Relaxed structures: Pmn21 TaIrTe4(001) on P63/mmc SrCuAs(10-12)

3 cells of TaIrTe4(001) on 3 of SrCuAs(10-12), with [100] along [10-1-1]; the film is strained by +1.5% and −1.8% in the plane and +0.7% along its normal. The learned potential PET-MAD placed the film on the substrate, for up to three pairs of terminations. DFT then relaxed up to 6 Å on each side of the interface, with the rest of the substrate held and the rest of the film rigid, and the same atoms of each slab alone.

The interface (48 As, 48 Cu, 12 Ir, 48 Sr, 12 Ta and 48 Te atoms), relaxed in r2SCAN+rVV10:
216
Lattice="0 11.2447 0 -12.7259 0 0 0 0 48" pbc="T T F"
As -8.484 8.104 7.411
As -4.242 8.104 7.411
As 0 8.104 7.411
Cu -10.609 2.64 7.593
Cu -6.367 2.64 7.593
Cu -2.125 2.64 7.593
Sr -10.607 5.862 7.632
Sr -6.365 5.862 7.632
Sr -2.123 5.862 7.632
Sr -8.49 11.199 7.816
Sr -4.248 11.199 7.816
Sr -0.006 11.199 7.816
As -8.49 3.276 8.134
As -4.248 3.276 8.134
As -0.006 3.276 8.134
Cu -10.606 8.893 8.22
Cu -6.364 8.893 8.22
Cu -2.122 8.893 8.22
Cu -8.485 4.893 10.015
Cu -4.243 4.893 10.015
Cu 0 4.893 10.015
As -10.605 10.558 10.067
As -6.363 10.558 10.067
As -2.121 10.558 10.067
Sr -8.485 8.094 10.543
Sr -4.244 8.094 10.543
Sr -0.002 8.094 10.543
Sr -10.608 2.48 10.604
Sr -6.366 2.48 10.604
Sr -2.124 2.48 10.604
Cu -8.485 0.075 10.996
Cu -4.243 0.075 10.996
Cu -0.001 0.075 10.996
As -10.607 5.656 10.961
As -6.365 5.656 10.961
As -2.123 5.656 10.961
As -8.484 1.654 12.841
As -4.242 1.654 12.841
As 0 1.654 12.841
Cu -10.605 7.276 12.841
Cu -6.363 7.276 12.841
Cu -2.121 7.276 12.841
Sr -8.484 4.865 13.305
Sr -4.242 4.865 13.305
Sr 0 4.865 13.305
Sr -10.605 10.488 13.305
Sr -6.363 10.488 13.305
Sr -2.121 10.488 13.305
Cu -10.605 2.454 13.768
Cu -6.363 2.454 13.768
Cu -2.121 2.454 13.768
As -8.484 8.076 13.768
As -4.242 8.076 13.768
As 0 8.076 13.768
As -10.605 4.054 15.622
As -6.363 4.054 15.622
As -2.121 4.054 15.622
Cu -8.484 9.677 15.622
Cu -4.242 9.677 15.622
Cu 0 9.677 15.622
Sr -8.484 1.643 16.086
Sr -4.242 1.643 16.086
Sr 0 1.643 16.086
Sr -10.605 7.266 16.086
Sr -6.363 7.266 16.086
Sr -2.121 7.266 16.086
Cu -8.484 4.854 16.549
Cu -4.242 4.854 16.549
Cu 0 4.854 16.549
As -10.605 10.477 16.549
As -6.363 10.477 16.549
As -2.121 10.477 16.549
Cu -10.605 0.832 18.403
Cu -6.363 0.832 18.403
Cu -2.121 0.832 18.403
As -8.484 6.455 18.403
As -4.242 6.455 18.403
As 0 6.455 18.403
Sr -10.605 4.043 18.867
Sr -6.363 4.043 18.867
Sr -2.121 4.043 18.867
Sr -8.484 9.666 18.867
Sr -4.242 9.666 18.867
Sr 0 9.666 18.867
As -8.484 1.632 19.33
As -4.242 1.632 19.33
As 0 1.632 19.33
Cu -10.605 7.255 19.33
Cu -6.363 7.255 19.33
Cu -2.121 7.255 19.33
Cu -8.484 3.233 21.184
Cu -4.242 3.233 21.184
Cu 0 3.233 21.184
As -10.605 8.855 21.184
As -6.363 8.855 21.184
As -2.121 8.855 21.184
Sr -10.605 0.822 21.648
Sr -6.363 0.822 21.648
Sr -2.121 0.822 21.648
Sr -8.484 6.444 21.648
Sr -4.242 6.444 21.648
Sr 0 6.444 21.648
As -10.605 4.033 22.111
As -6.363 4.033 22.111
As -2.121 4.033 22.111
Cu -8.484 9.655 22.111
Cu -4.242 9.655 22.111
Cu 0 9.655 22.111
As -8.479 0.033 23.921
As -4.234 0.017 23.946
As -0.006 0.035 23.926
Cu -10.605 5.576 23.996
Cu -6.357 5.577 24.002
Cu -2.12 5.581 24.001
Sr -10.603 8.82 24.353
Sr -6.341 8.823 24.357
Sr -2.129 8.825 24.377
Sr -8.466 3.187 24.455
Sr -4.237 3.168 24.5
Sr -0.028 3.19 24.466
Cu -10.609 0.826 24.868
Cu -6.327 0.765 24.904
Cu -2.146 0.767 24.933
As -4.242 6.347 24.885
As -8.482 6.357 24.88
As 0 6.354 24.892
As -6.353 2.421 26.698
As -10.619 2.456 26.745
Cu -12.708 8.003 26.674
Cu -8.463 7.996 26.665
Cu -4.21 8.008 26.668
As -2.144 2.411 26.758
Sr -12.672 11.12 27.125
Sr -8.505 11.119 27.093
Sr -10.602 5.637 27.281
Sr -6.301 5.637 27.337
Sr -2.206 5.646 27.323
As -10.586 8.76 27.429
As -6.329 8.801 27.374
As -2.098 8.84 27.412
Cu -8.474 2.951 27.635
Sr -4.206 11.058 27.569
Cu -0.03 2.95 27.694
Cu -4.268 2.741 27.81
Te -7.753 3.725 29.998
Te -7.76 7.513 30
Te -0.955 3.762 30.098
Te -1.012 7.413 30.113
Te -1.095 11.221 30.145
Te -7.593 11.206 30.174
Te -4.353 5.622 30.379
Te -4.401 1.933 30.453
Te -4.411 9.333 30.56
Te -10.699 1.809 30.714
Te -10.736 5.614 30.747
Te -10.704 9.364 30.741
Ta -6.942 1.956 31.947
Ta -6.954 5.624 31.869
Ir -0.386 9.343 31.946
Ir -0.354 1.845 31.953
Ta -2.849 3.76 32
Ir -0.368 5.577 32.025
Ta -2.852 7.459 32.033
Ta -6.959 9.228 31.978
Ta -2.925 11.242 32.049
Ir -9.46 3.72 32.06
Ir -9.459 7.466 32.116
Ir -9.439 11.226 32.126
Te -11.847 11.211 33.336
Te -11.81 3.684 33.392
Te -5.394 3.783 33.389
Te -5.404 7.419 33.422
Te -11.861 7.492 33.382
Te -5.473 11.243 33.418
Te -8.715 1.882 33.915
Te -2.196 1.884 33.915
Te -8.7 5.583 33.878
Te -2.203 5.598 33.949
Te -8.739 9.327 33.945
Te -2.202 9.361 33.93
Te -11.418 1.866 36.837
Te -4.824 1.864 36.786
Te -11.418 5.614 36.837
Te -4.824 5.612 36.786
Te -11.418 9.363 36.837
Te -4.824 9.361 36.786
Te -8.076 3.736 37.257
Te -8.076 7.485 37.257
Te -8.076 11.233 37.257
Te -1.741 3.743 37.435
Te -1.741 7.491 37.435
Te -1.741 11.239 37.435
Ir -12.084 3.738 38.676
Ta -5.501 3.737 38.678
Ir -12.084 7.487 38.676
Ta -5.501 7.485 38.678
Ir -12.084 11.235 38.676
Ta -5.501 11.233 38.678
Ta -9.596 1.866 38.761
Ir -3.016 1.869 38.806
Ta -9.596 5.614 38.761
Ir -3.016 5.617 38.806
Ta -9.596 9.363 38.761
Ir -3.016 9.365 38.806
Te -0.632 1.867 40.085
Te -0.632 5.616 40.085
Te -0.632 9.364 40.085
Te -7.015 1.868 40.196
Te -7.015 5.616 40.196
Te -7.015 9.364 40.196
Te -3.717 3.744 40.639
Te -3.717 7.492 40.639
Te -3.717 11.241 40.639
Te -10.253 3.74 40.661
Te -10.253 7.488 40.661
Te -10.253 11.237 40.661

The strained slab of Pmn21 TaIrTe4(001) alone (12 Ir, 12 Ta and 48 Te atoms), relaxed in r2SCAN+rVV10:
72
Lattice="0 11.2447 0 -12.7259 0 0 0 0 24" pbc="T T F"
Te -7.556 0.001 6.647
Te -7.555 3.75 6.647
Te -7.556 7.497 6.647
Te -0.992 0.001 6.771
Te -0.992 3.749 6.77
Te -0.992 7.497 6.771
Te -4.281 1.874 7.173
Te -4.279 5.624 7.177
Te -4.282 9.372 7.17
Te -10.626 1.875 7.288
Te -10.626 5.623 7.287
Te -10.626 9.371 7.287
Ta -6.872 1.876 8.549
Ta -6.871 5.624 8.549
Ta -6.872 9.371 8.549
Ir -0.273 1.875 8.587
Ir -0.274 5.623 8.587
Ir -0.272 9.372 8.586
Ir -9.342 0.001 8.665
Ir -9.342 3.75 8.665
Ta -2.775 3.743 8.727
Ir -9.342 7.498 8.665
Ta -2.775 7.506 8.727
Ta -2.776 11.243 8.727
Te -11.716 0.002 9.95
Te -11.717 3.749 9.95
Te -11.717 7.497 9.949
Te -5.366 0.001 10.079
Te -5.365 3.749 10.079
Te -5.365 7.499 10.079
Te -8.661 1.875 10.499
Te -8.661 5.623 10.5
Te -8.661 9.372 10.5
Te -2.055 1.873 10.612
Te -2.06 5.624 10.607
Te -2.052 9.373 10.614
Te -11.417 1.878 13.445
Te -4.823 1.876 13.394
Te -11.417 5.626 13.445
Te -4.823 5.625 13.394
Te -11.417 9.375 13.445
Te -4.823 9.373 13.394
Te -8.075 0 13.865
Te -8.075 3.748 13.865
Te -8.075 7.497 13.865
Te -1.74 0.006 14.043
Te -1.74 3.755 14.043
Te -1.74 7.503 14.043
Ir -12.082 0.002 15.284
Ta -5.5 0.001 15.285
Ta -5.5 3.749 15.285
Ir -12.082 3.75 15.284
Ir -12.082 7.499 15.284
Ta -5.5 7.497 15.285
Ta -9.595 1.878 15.369
Ir -3.014 1.881 15.413
Ta -9.595 5.627 15.369
Ir -3.014 5.629 15.413
Ta -9.595 9.375 15.369
Ir -3.014 9.377 15.413
Te -0.631 1.88 16.693
Te -0.631 5.628 16.693
Te -0.631 9.376 16.693
Te -7.014 1.88 16.804
Te -7.014 5.628 16.804
Te -7.014 9.376 16.804
Te -3.716 0.008 17.246
Te -3.716 3.756 17.246
Te -3.716 7.505 17.246
Te -10.251 0.004 17.269
Te -10.251 3.752 17.269
Te -10.251 7.5 17.269
